Relaxed structures: P-6m2 WC(11-20) on Pnma SrCO3(001)

4 cells of WC(11-20) on 2 of SrCO3(001), with [1-101] along [100]; the film is strained by +4.2% and +1.7% in the plane and −1.7% along its normal. The learned potential PET-MAD placed the film on the substrate, for up to three pairs of terminations. DFT then relaxed up to 6 Å on each side of the interface, with the rest of the substrate held and the rest of the film rigid, and the same atoms of each slab alone.

The interface (52 C, 60 O, 20 Sr and 32 W atoms), relaxed in r2SCAN+rVV10:
164
Lattice="0 5.9142 0 -10.2148 0 0 0 0 44.8" pbc="T T F"
O -6.387 0.753 6.667
O -1.279 0.753 6.667
Sr -8.938 1.605 6.907
Sr -3.83 1.605 6.907
O -7.508 3.472 7.516
O -5.261 3.467 7.519
O -2.401 3.472 7.516
O -0.154 3.467 7.519
C -6.385 0.563 7.925
C -1.278 0.563 7.925
C -6.385 3.491 8.137
C -1.278 3.491 8.137
O -7.493 0.512 8.594
O -5.275 0.505 8.59
O -2.386 0.512 8.594
O -0.167 0.505 8.59
O -6.386 3.569 9.432
O -1.278 3.569 9.432
Sr -8.938 4.474 9.475
Sr -3.831 4.474 9.475
Sr -6.383 1.447 10.864
Sr -1.276 1.447 10.864
O -8.938 2.358 10.902
O -3.831 2.358 10.902
O -10.056 5.388 11.682
O -7.82 5.388 11.682
O -4.949 5.388 11.682
O -2.712 5.388 11.682
C -8.938 2.432 12.184
C -3.831 2.432 12.184
C -8.938 5.389 12.332
C -3.831 5.389 12.332
O -10.056 2.431 12.834
O -7.82 2.431 12.834
O -4.949 2.431 12.834
O -2.712 2.431 12.834
O -8.938 5.327 13.622
O -3.831 5.327 13.622
Sr -6.384 4.395 13.657
Sr -1.277 4.395 13.657
O -6.384 0.587 15.098
O -1.277 0.587 15.098
Sr -8.938 1.519 15.063
Sr -3.831 1.519 15.063
O -7.503 3.483 15.886
O -5.266 3.483 15.886
O -2.395 3.483 15.886
O -0.158 3.483 15.886
C -6.384 0.525 16.387
C -1.277 0.525 16.387
C -6.384 3.482 16.536
C -1.277 3.482 16.536
O -7.503 0.526 17.038
O -5.266 0.526 17.038
O -2.395 0.526 17.038
O -0.158 0.526 17.038
O -6.384 3.544 17.825
O -1.277 3.544 17.825
Sr -8.938 4.476 17.86
Sr -3.831 4.476 17.86
Sr -6.384 1.438 19.267
Sr -1.277 1.438 19.267
O -8.938 2.37 19.302
O -3.831 2.37 19.302
O -10.056 5.388 20.089
O -7.82 5.388 20.089
O -4.949 5.388 20.089
O -2.712 5.388 20.089
C -8.938 2.432 20.591
C -3.831 2.432 20.591
C -8.938 5.389 20.739
C -3.831 5.389 20.739
O -10.056 2.431 21.241
O -7.82 2.431 21.241
O -4.949 2.431 21.241
O -2.712 2.431 21.241
Sr -6.417 4.408 21.956
O -8.916 5.339 22.016
O -3.839 5.39 22.025
Sr -1.273 4.361 22.165
Sr -3.937 1.67 23.518
Sr -8.909 1.41 23.581
O -0.69 0.06 23.874
O -7.615 3.502 24.042
O -5.38 3.615 24.044
O -6.319 0.704 24.261
O -2.486 3.496 24.275
C -6.509 3.746 24.673
O -0.447 2.815 24.86
C -1.215 0.079 25.064
O -2.409 0.521 25.187
C -1.64 3.15 25.212
C -6.524 0.958 25.518
O -6.519 4.159 25.86
Sr -4.171 4.979 25.926
O -7.724 0.937 25.993
O -0.507 5.547 26.035
O -5.502 1.238 26.266
O -2.027 3.201 26.426
Sr -8.887 3.756 26.353
W -8.103 0.837 28.337
W -5.493 2.272 28.335
C -10.048 1.449 28.424
C -7.464 2.853 28.432
W -2.892 3.726 28.4
W -0.416 5.374 28.354
C -2.502 5.765 28.391
C -4.901 4.237 28.474
C -6.304 0.719 29.656
W -1.62 1.476 29.691
C -3.748 2.188 29.699
W -9.286 2.991 29.686
C -1.163 3.718 29.685
W -6.725 4.441 29.658
C -8.872 5.221 29.688
W -4.17 5.898 29.685
C -2.469 0.005 31.14
W -8.006 0.751 31.141
C -10.136 1.497 31.145
W -5.451 2.217 31.131
C -7.576 2.969 31.134
C -5.03 4.428 31.139
W -2.895 3.696 31.152
W -0.339 5.195 31.15
W -4.176 0.006 32.561
C -6.295 0.737 32.573
W -1.621 1.489 32.567
C -3.748 2.216 32.578
W -9.282 2.97 32.563
C -1.19 3.696 32.58
W -6.727 4.444 32.559
C -8.85 5.18 32.578
C -2.471 0.006 34.007
W -8.004 0.746 34.014
C -10.132 1.484 34.007
W -5.45 2.225 34.014
C -7.579 2.963 34.007
W -2.896 3.704 34.014
C -5.025 4.442 34.007
W -0.343 5.182 34.014
C -6.3 0.742 35.431
W -1.613 1.472 35.427
C -3.746 2.22 35.431
W -9.274 2.95 35.427
C -1.192 3.699 35.431
W -6.72 4.429 35.427
C -8.853 5.177 35.431
W -4.167 5.908 35.427
W -8.002 0.74 36.913
C -10.117 1.459 36.885
W -5.448 2.218 36.913
C -7.563 2.938 36.885
W -2.895 3.697 36.913
C -5.009 4.416 36.885
W -0.341 5.175 36.913
C -2.455 5.895 36.885
W -4.236 0.117 38.148
W -1.682 1.595 38.148
W -9.344 3.074 38.148
W -6.79 4.552 38.148
C -6.226 0.617 38.158
C -3.672 2.096 38.158
C -1.118 3.574 38.158
C -8.78 5.053 38.158

The strained slab of P-6m2 WC(11-20) alone (32 C and 32 W atoms), relaxed in r2SCAN+rVV10:
64
Lattice="0 5.9142 0 -10.2148 0 0 0 0 23.04" pbc="T T F"
W -8.056 0.858 6.632
W -5.502 2.337 6.632
W -2.949 3.815 6.632
W -0.395 5.294 6.632
C -10.046 1.347 6.675
C -7.492 2.826 6.675
C -4.939 4.304 6.675
C -2.385 5.783 6.675
W -4.167 0.013 7.918
C -6.279 0.722 7.916
W -1.614 1.492 7.918
C -3.726 2.201 7.915
W -9.275 2.97 7.918
C -1.172 3.679 7.916
W -6.721 4.449 7.918
C -8.833 5.158 7.916
C -2.463 0.005 9.376
W -7.995 0.744 9.377
C -10.125 1.484 9.376
W -5.441 2.222 9.377
C -7.571 2.962 9.376
W -2.887 3.701 9.377
C -5.017 4.441 9.376
W -0.334 5.179 9.377
W -4.168 0.01 10.794
C -6.293 0.743 10.809
W -1.614 1.489 10.794
C -3.739 2.222 10.809
W -9.275 2.967 10.794
C -1.186 3.7 10.809
W -6.722 4.446 10.794
C -8.847 5.179 10.809
C -2.465 0.008 12.239
W -7.998 0.748 12.246
C -10.126 1.486 12.239
W -5.444 2.227 12.246
C -7.572 2.965 12.239
W -2.89 3.705 12.246
C -5.019 4.444 12.239
W -0.336 5.184 12.246
C -6.294 0.744 13.663
W -1.607 1.474 13.659
C -3.74 2.222 13.663
W -9.268 2.953 13.659
C -1.186 3.701 13.663
W -6.714 4.431 13.659
C -8.847 5.179 13.663
W -4.161 5.91 13.659
W -7.996 0.742 15.145
C -10.11 1.461 15.117
W -5.442 2.22 15.145
C -7.557 2.94 15.117
W -2.889 3.699 15.145
C -5.003 4.418 15.117
W -0.335 5.178 15.145
C -2.449 5.897 15.117
W -4.23 0.119 16.38
C -6.22 0.619 16.39
W -1.676 1.597 16.38
C -3.666 2.098 16.39
W -9.338 3.076 16.38
C -1.112 3.576 16.39
W -6.784 4.554 16.38
C -8.773 5.055 16.39
